Relaxed structures: NaLi3Be2S4

Hydrostatic pressure was applied to NaLi3Be2S4. The atoms and the lattice relaxed at each pressure.

NaLi3Be2S4 (Cm), relaxed in HSE06:
{"group": "Cm", "cell": {"a": 11.709, "b": 5.331, "c": 5.764, "beta": 119.39}, "sites": [["Be", "4b", 0.4992, 0.2495, 0.9993], ["Li", "2a", 0.1373, 0, 0.7896], ["Li", "2a", 0.3523, 0, 0.4994], ["Li", "2a", 0.3634, 0.5, 0.2148], ["Na", "2a", 0.1451, 0.5, 0.4925], ["S", "2a", 0.106, 0, 0.3206], ["S", "2a", 0.1176, 0.5, 0.9311], ["S", "2a", 0.3776, 0, 0.0766], ["S", "2a", 0.4023, 0.5, 0.6767]]}

NaLi3Be2S4 (Cm), at 2 GPa, relaxed in HSE06:
{"group": "Cm", "cell": {"a": 11.587, "b": 5.242, "c": 5.679, "beta": 119.27}, "sites": [["Be", "4b", 0.499, 0.2497, 0.9993], ["Li", "2a", 0.1367, 0, 0.7912], ["Li", "2a", 0.3537, 0, 0.5024], ["Li", "2a", 0.3635, 0.5, 0.2117], ["Na", "2a", 0.1446, 0.5, 0.4911], ["S", "2a", 0.1078, 0, 0.3241], ["S", "2a", 0.119, 0.5, 0.9305], ["S", "2a", 0.3763, 0, 0.078], ["S", "2a", 0.4005, 0.5, 0.6725]]}

NaLi3Be2S4 (Cm), at 2 GPa, relaxed in PBEsol:
{"group": "Cm", "cell": {"a": 11.574, "b": 5.194, "c": 5.642, "beta": 119.16}, "sites": [["Be", "4b", 0.4987, 0.2498, 0.9985], ["Li", "2a", 0.1362, 0, 0.4778], ["Li", "2a", 0.3546, 0, 0.2029], ["Li", "2a", 0.3638, 0.5, 0.5197], ["Na", "2a", 0.1446, 0.5, 0.7985], ["S", "2a", 0.1088, 0, 0.892], ["S", "2a", 0.1199, 0.5, 0.3092], ["S", "2a", 0.3754, 0, 0.6732], ["S", "2a", 0.3993, 0.5, 0.1296]]}

NaLi3Be2S4 (Cm), at 2 GPa, relaxed in r2SCAN:
{"group": "Cm", "cell": {"a": 11.625, "b": 5.244, "c": 5.686, "beta": 119.22}, "sites": [["Be", "4b", 0.4991, 0.2498, 0.9994], ["Li", "2a", 0.1372, 0, 0.7918], ["Li", "2a", 0.3537, 0, 0.5029], ["Li", "2a", 0.3629, 0.5, 0.2107], ["Na", "2a", 0.1445, 0.5, 0.4896], ["S", "2a", 0.1082, 0, 0.325], ["S", "2a", 0.1187, 0.5, 0.9289], ["S", "2a", 0.3768, 0, 0.0799], ["S", "2a", 0.3998, 0.5, 0.6723]]}

NaLi3Be2S4 (Cm), at 4 GPa, relaxed in HSE06:
{"group": "Cm", "cell": {"a": 11.48, "b": 5.169, "c": 5.607, "beta": 119.19}, "sites": [["Be", "4b", 0.4988, 0.2498, 0.9993], ["Li", "2a", 0.1361, 0, 0.7925], ["Li", "2a", 0.3547, 0, 0.505], ["Li", "2a", 0.3637, 0.5, 0.2092], ["Na", "2a", 0.1441, 0.5, 0.4899], ["S", "2a", 0.1093, 0, 0.3269], ["S", "2a", 0.1201, 0.5, 0.9301], ["S", "2a", 0.3751, 0, 0.0789], ["S", "2a", 0.3991, 0.5, 0.6689]]}

NaLi3Be2S4 (Cm), at 4 GPa, relaxed in PBEsol:
{"group": "Cm", "cell": {"a": 11.455, "b": 5.125, "c": 5.572, "beta": 119.05}, "sites": [["Be", "4b", 0.4985, 0.2499, 0.9983], ["Li", "2a", 0.1356, 0, 0.4758], ["Li", "2a", 0.3556, 0, 0.2028], ["Li", "2a", 0.3642, 0.5, 0.5225], ["Na", "2a", 0.144, 0.5, 0.7984], ["S", "2a", 0.1103, 0, 0.8921], ["S", "2a", 0.1211, 0.5, 0.3115], ["S", "2a", 0.3741, 0, 0.6699], ["S", "2a", 0.398, 0.5, 0.1305]]}

NaLi3Be2S4 (Cm), at 4 GPa, relaxed in r2SCAN:
{"group": "Cm", "cell": {"a": 11.514, "b": 5.174, "c": 5.614, "beta": 119.14}, "sites": [["Be", "4b", 0.4989, 0.2499, 0.9994], ["Li", "2a", 0.1367, 0, 0.7931], ["Li", "2a", 0.3547, 0, 0.5055], ["Li", "2a", 0.3631, 0.5, 0.2084], ["Na", "2a", 0.144, 0.5, 0.4884], ["S", "2a", 0.1096, 0, 0.3277], ["S", "2a", 0.1198, 0.5, 0.9285], ["S", "2a", 0.3757, 0, 0.0808], ["S", "2a", 0.3986, 0.5, 0.6689]]}

NaLi3Be2S4 (Cm), at 8 GPa, relaxed in HSE06:
{"group": "Cm", "cell": {"a": 11.293, "b": 5.055, "c": 5.49, "beta": 119.07}, "sites": [["Be", "4b", 0.4985, 0.25, 0.9979], ["Li", "2a", 0.1351, 0, 0.4759], ["Li", "2a", 0.3565, 0, 0.2035], ["Li", "2a", 0.3644, 0.5, 0.5234], ["Na", "2a", 0.1431, 0.5, 0.7983], ["S", "2a", 0.1118, 0, 0.8921], ["S", "2a", 0.122, 0.5, 0.3141], ["S", "2a", 0.3732, 0, 0.6661], ["S", "2a", 0.3969, 0.5, 0.1307]]}

NaLi3Be2S4 (Cm), at 8 GPa, relaxed in PBEsol:
{"group": "Cm", "cell": {"a": 11.251, "b": 5.015, "c": 5.457, "beta": 118.88}, "sites": [["Be", "4b", 0.4982, 0.2502, 0.9978], ["Li", "2a", 0.1344, 0, 0.4722], ["Li", "2a", 0.3573, 0, 0.2025], ["Li", "2a", 0.3651, 0.5, 0.5277], ["Na", "2a", 0.1428, 0.5, 0.7976], ["S", "2a", 0.1129, 0, 0.8925], ["S", "2a", 0.1232, 0.5, 0.3151], ["S", "2a", 0.3721, 0, 0.6647], ["S", "2a", 0.3958, 0.5, 0.132]]}

NaLi3Be2S4 (Cm), at 8 GPa, relaxed in r2SCAN:
{"group": "Cm", "cell": {"a": 11.324, "b": 5.064, "c": 5.496, "beta": 119.02}, "sites": [["Be", "4b", 0.4986, 0.2501, 0.9981], ["Li", "2a", 0.1357, 0, 0.4763], ["Li", "2a", 0.3563, 0, 0.2029], ["Li", "2a", 0.3638, 0.5, 0.5229], ["Na", "2a", 0.1431, 0.5, 0.7999], ["S", "2a", 0.1119, 0, 0.8916], ["S", "2a", 0.1216, 0.5, 0.3149], ["S", "2a", 0.3738, 0, 0.6655], ["S", "2a", 0.3965, 0.5, 0.1298]]}
